Relaxed structures from a DFT study of gaseous Ru(cod)(CO)2; name: dicarbonyl(1,5-cyclooctadiene)ruthenium

They can include metastable forms and fragments. An ion may have rearranged or come apart. Learned potentials proposed many of the starting structures.

The cation of Ru(cod)(CO)2 (10 C, 12 H, 2 O and 1 Ru atoms, charge +1, doublet), relaxed in ωB97X-D3(BJ):
25
pbc="F F F"
Ru -0.635 -0.976 -0.962
C 1.867 0.739 -0.667
C 1.86 0.075 0.72
C 0.844 -1.045 0.865
C -0.437 -0.927 1.351
C -1.162 0.342 1.734
C -0.775 1.59 0.923
C -0.649 1.343 -0.57
C 0.504 1.027 -1.251
H 2.445 1.68 -0.634
H 2.405 0.093 -1.381
H 1.702 0.817 1.512
H 2.857 -0.351 0.902
H 1.244 -2.064 0.789
H -0.938 -1.852 1.663
H -1.007 0.527 2.812
H -2.242 0.154 1.625
H -1.554 2.351 1.073
H 0.155 2.034 1.301
H -1.502 1.665 -1.181
H 0.492 1.167 -2.339
C -1.382 -0.825 -2.738
O -1.819 -0.715 -3.777
C -1.028 -2.868 -0.907
O -1.245 -3.978 -0.859

The anion of Ru(cod)(CO)2 (10 C, 12 H, 2 O and 1 Ru atoms, charge -1, doublet), relaxed in ωB97X-D3(BJ):
25
pbc="F F F"
Ru -1.301 0.775 0.205
C 1.737 1.229 0.538
C 1.505 -0.093 1.291
C 0.014 -0.397 1.448
C -0.736 -1.224 0.525
C -0.107 -1.853 -0.71
C 0.713 -0.848 -1.542
C 0.178 0.575 -1.424
C 0.644 1.522 -0.476
H 2.739 1.241 0.055
H 1.738 2.055 1.27
H 2.025 -0.926 0.786
H 1.973 -0.025 2.289
H -0.307 -0.461 2.496
H -1.521 -1.855 0.965
H 0.519 -2.733 -0.442
H -0.93 -2.239 -1.337
H 0.694 -1.151 -2.603
H 1.776 -0.877 -1.248
H -0.233 0.988 -2.352
H 0.536 2.581 -0.746
C -2.581 0.966 -1.17
O -3.358 0.977 -2.042
C -2.484 0.905 1.665
O -3.233 0.87 2.559
